Relaxed structures from a DFT study of SiH3SiH2 adsorbed on Si-terminated C54-TiSi2(111) precovered with 17.6 Ti per nm²

They can include metastable forms and reference structures, such as a clean host or a free molecule. Learned potentials proposed many of the starting structures, and made any amorphous part.

A slab (H5Si50Ti48, net moment 3.5 μB), relaxed in rev-vdW-DF2 with the first 30 atoms held:
103
Lattice="11.8869 0 0 -3.2621 11.4608 0 0 0 27.5" pbc="T T F"
Si 0.07 2.651 6
Si 6.014 2.651 6
Si 2.945 6.471 6
Si 8.889 6.471 6
Si -0.123 10.292 6
Si 5.82 10.292 6
Si 3.042 1.896 6.934
Si 8.986 1.896 6.934
Si -0.026 5.716 6.934
Si 5.917 5.716 6.934
Si 2.849 9.536 6.934
Si 8.792 9.536 6.934
Ti 5.072 0.384 7.256
Ti 11.016 0.384 7.256
Ti 2.004 4.204 7.256
Ti 7.947 4.204 7.256
Ti -1.065 8.024 7.256
Ti 4.879 8.024 7.256
Ti -0.968 3.448 8.19
Ti 4.975 3.448 8.19
Ti 1.907 7.269 8.19
Ti 7.85 7.269 8.19
Ti -1.162 11.089 8.19
Ti 4.782 11.089 8.19
Si 1.062 1.936 8.512
Si 7.005 1.936 8.512
Si 3.937 5.757 8.512
Si 9.88 5.757 8.512
Si 0.868 9.577 8.512
Si 6.812 9.577 8.512
Si 4.023 1.17 9.434
Si 9.967 1.171 9.432
Si 0.952 4.999 9.426
Si 6.896 4.993 9.434
Si -2.113 8.815 9.434
Si 3.827 8.814 9.431
Si 2.958 3.413 9.712
Si 8.898 3.42 9.717
Si -0.113 7.245 9.721
Si 5.83 7.239 9.719
Si 2.76 11.06 9.719
Si 8.709 11.06 9.719
Si -0.079 2.702 10.713
Si 5.86 2.704 10.741
Si 2.791 6.521 10.725
Si 8.742 6.525 10.727
Si -0.271 10.344 10.735
Si 5.677 10.344 10.735
Ti 1.974 1.216 11.025
Ti 7.91 1.211 11.008
Ti -1.098 5.034 11.009
Ti 4.837 5.027 11.015
Ti 1.777 8.852 11.018
Ti 7.723 8.852 11.017
Ti 1.851 4.197 11.821
Ti 4.934 0.361 11.864
Ti 10.887 0.372 11.857
Ti 7.814 4.19 11.854
Ti -1.204 8.008 11.865
Ti 4.736 7.996 11.855
Si 9.953 2.722 12.34
Si 3.808 10.341 12.344
Si 4.014 2.709 12.372
Si 0.938 6.536 12.365
Si 6.889 6.535 12.352
Si -2.117 10.361 12.374
Si 0.652 2.1 13.289
Si 6.609 2.082 13.303
Si 3.535 5.904 13.307
Si 9.476 5.917 13.299
Si 0.464 9.737 13.305
Si 6.42 9.723 13.283
Ti 8.743 0.655 13.573
Ti -0.29 4.499 13.613
Ti 5.678 4.503 13.63
Ti 2.591 8.304 13.635
Ti 8.548 8.322 13.638
Ti 2.787 0.681 13.665
Ti 2.544 3.605 14.3
Ti 8.53 3.572 14.323
Ti -0.482 7.408 14.343
Ti 5.478 7.42 14.318
Ti 2.403 11.204 14.322
Ti 8.331 11.229 14.334
Ti 10.548 2.2 14.946
Ti 4.707 2.204 15.018
Ti 1.565 5.999 14.991
Ti 7.505 6.033 14.967
Ti -1.492 9.875 14.984
Ti 4.45 9.853 14.955
Ti 10.265 5.211 15.711
Ti 1.279 9.052 15.716
Ti 7.205 9.065 15.707
Ti 7.374 1.369 15.763
Ti 1.357 1.559 15.78
Ti 4.296 5.3 15.775
Si 3.098 3.235 16.72
Si 5.512 1.953 17.534
H 1.958 2.539 17.574
H 3.36 4.563 17.551
H 7.04 1.348 17.664
H 4.845 0.929 18.414
H 5.775 3.116 18.461

A slab (H5Si50Ti48, net moment 3.5 μB), relaxed in rev-vdW-DF2 with the first 30 atoms held:
103
Lattice="11.8869 0 0 -3.2621 11.4608 0 0 0 27.5" pbc="T T F"
Si 0.07 2.651 6
Si 6.014 2.651 6
Si 2.945 6.471 6
Si 8.889 6.471 6
Si -0.123 10.292 6
Si 5.82 10.292 6
Si 3.042 1.896 6.934
Si 8.986 1.896 6.934
Si -0.026 5.716 6.934
Si 5.917 5.716 6.934
Si 2.849 9.536 6.934
Si 8.792 9.536 6.934
Ti 5.072 0.384 7.256
Ti 11.016 0.384 7.256
Ti 2.004 4.204 7.256
Ti 7.947 4.204 7.256
Ti -1.065 8.024 7.256
Ti 4.879 8.024 7.256
Ti -0.968 3.448 8.19
Ti 4.975 3.448 8.19
Ti 1.907 7.269 8.19
Ti 7.85 7.269 8.19
Ti -1.162 11.089 8.19
Ti 4.782 11.089 8.19
Si 1.062 1.936 8.512
Si 7.005 1.936 8.512
Si 3.937 5.757 8.512
Si 9.88 5.757 8.512
Si 0.868 9.577 8.512
Si 6.812 9.577 8.512
Si 4.02 1.174 9.431
Si 9.968 1.174 9.434
Si 0.954 4.99 9.434
Si 6.898 4.991 9.432
Si -2.117 8.819 9.426
Si 3.827 8.813 9.434
Si 2.953 3.42 9.719
Si 8.902 3.419 9.719
Si -0.11 7.233 9.712
Si 5.83 7.24 9.717
Si 2.762 11.059 9.719
Si 8.705 11.065 9.721
Si -0.078 2.703 10.735
Si 5.871 2.703 10.735
Si 2.791 6.524 10.741
Si 8.738 6.522 10.713
Si -0.278 10.341 10.726
Si 5.672 10.344 10.726
Ti 1.97 1.211 11.018
Ti 7.917 1.211 11.017
Ti -1.096 5.036 11.024
Ti 4.841 5.03 11.008
Ti 1.767 8.847 11.014
Ti 7.72 8.854 11.009
Ti -1.218 8.016 11.821
Ti 4.928 0.354 11.855
Ti 10.876 0.367 11.864
Ti 1.864 4.181 11.863
Ti 7.817 4.192 11.856
Ti 4.746 8.01 11.854
Si 4 2.698 12.343
Si 6.883 6.54 12.341
Si 9.962 2.719 12.373
Si 0.944 6.528 12.37
Si -2.132 10.354 12.363
Si 3.82 10.356 12.353
Si 0.657 2.095 13.303
Si 6.612 2.079 13.284
Si 3.542 5.899 13.302
Si 9.469 5.918 13.289
Si 0.466 9.721 13.308
Si 6.406 9.736 13.298
Ti 2.782 0.661 13.634
Ti 8.742 0.68 13.639
Ti 5.674 4.472 13.573
Ti 2.608 8.321 13.624
Ti 8.526 8.318 13.612
Ti -0.283 4.499 13.663
Ti 2.595 3.561 14.321
Ti 8.523 3.585 14.332
Ti -0.527 7.422 14.301
Ti 5.46 7.391 14.323
Ti 2.406 11.237 14.32
Ti 8.336 11.226 14.341
Ti 7.478 6.018 14.946
Ti 4.641 2.21 14.954
Ti 10.588 2.233 14.982
Ti 1.638 6.023 15.015
Ti -1.504 9.818 14.989
Ti 4.434 9.851 14.966
Ti 1.472 1.41 15.714
Ti 7.397 1.423 15.707
Ti 7.194 9.032 15.71
Ti 4.304 5.183 15.762
Ti 10.174 5.374 15.781
Ti 1.232 9.105 15.775
Si 0.03 7.046 16.72
Si 2.43 5.741 17.531
H 0.294 8.375 17.548
H -1.107 6.348 17.576
H 3.953 5.122 17.661
H 1.753 4.711 18.397
H 2.687 6.894 18.472

A slab (H5Si50Ti48, net moment 3.8 μB), relaxed in rev-vdW-DF2 with the first 30 atoms held:
103
Lattice="11.8869 0 0 -3.2621 11.4608 0 0 0 27.5" pbc="T T F"
Si 0.07 2.651 6
Si 6.014 2.651 6
Si 2.945 6.471 6
Si 8.889 6.471 6
Si -0.123 10.292 6
Si 5.82 10.292 6
Si 3.042 1.896 6.934
Si 8.986 1.896 6.934
Si -0.026 5.716 6.934
Si 5.917 5.716 6.934
Si 2.849 9.536 6.934
Si 8.792 9.536 6.934
Ti 5.072 0.384 7.256
Ti 11.016 0.384 7.256
Ti 2.004 4.204 7.256
Ti 7.947 4.204 7.256
Ti -1.065 8.024 7.256
Ti 4.879 8.024 7.256
Ti -0.968 3.448 8.19
Ti 4.975 3.448 8.19
Ti 1.907 7.269 8.19
Ti 7.85 7.269 8.19
Ti -1.162 11.089 8.19
Ti 4.782 11.089 8.19
Si 1.062 1.936 8.512
Si 7.005 1.936 8.512
Si 3.937 5.757 8.512
Si 9.88 5.757 8.512
Si 0.868 9.577 8.512
Si 6.812 9.577 8.512
Si 4.02 1.175 9.435
Si 9.967 1.176 9.432
Si 0.953 4.991 9.435
Si 6.897 4.996 9.43
Si -2.113 8.813 9.431
Si 3.828 8.812 9.432
Si 2.954 3.421 9.724
Si 8.9 3.42 9.718
Si -0.112 7.238 9.716
Si 5.831 7.24 9.72
Si 2.758 11.058 9.716
Si 8.705 11.055 9.709
Si -0.082 2.703 10.737
Si 5.859 2.706 10.724
Si 2.798 6.519 10.731
Si 8.742 6.527 10.732
Si -0.259 10.346 10.721
Si 5.673 10.347 10.727
Ti 1.96 1.206 11.015
Ti 7.904 1.212 10.999
Ti -1.101 5.029 11.017
Ti 4.847 5.034 11.014
Ti 1.778 8.845 11.011
Ti 7.721 8.855 11.013
Ti 10.879 0.379 11.834
Ti 4.942 0.374 11.86
Ti 1.862 4.176 11.869
Ti 7.802 4.191 11.851
Ti -1.192 7.998 11.856
Ti 4.741 8.007 11.858
Si -2.114 10.339 12.318
Si 3.807 10.347 12.344
Si 4.009 2.723 12.359
Si 9.943 2.712 12.36
Si 0.946 6.527 12.358
Si 6.886 6.545 12.359
Si 6.604 2.095 13.292
Si 3.539 5.909 13.295
Si 9.483 5.906 13.29
Si 0.477 9.72 13.284
Si 6.42 9.736 13.284
Si 0.673 2.089 13.358
Ti 2.808 0.661 13.613
Ti 8.721 0.674 13.588
Ti -0.28 4.491 13.637
Ti 5.667 4.504 13.627
Ti 2.599 8.307 13.631
Ti 8.553 8.306 13.628
Ti 8.502 3.607 14.31
Ti -0.474 7.395 14.33
Ti 5.463 7.419 14.334
Ti 2.407 11.226 14.329
Ti 8.379 11.187 14.291
Ti 2.617 3.585 14.359
Ti 4.656 2.21 14.967
Ti 10.528 2.154 15.013
Ti 1.574 6.028 14.969
Ti 7.52 6.063 14.968
Ti -1.493 9.834 14.963
Ti 4.431 9.852 14.957
Ti 7.47 1.418 15.707
Ti 4.347 5.243 15.706
Ti 10.27 5.209 15.698
Ti 1.252 9.07 15.7
Ti 1.538 1.298 15.771
Ti 7.141 9.173 15.755
Si 11.181 0.242 16.687
H 10.107 1.502 16.836
H 0.55 0.885 17.469
H 6.918 8.898 17.811
Si 7.085 10.312 18.414
H 5.761 10.639 19.028
H 8.082 10.086 19.507
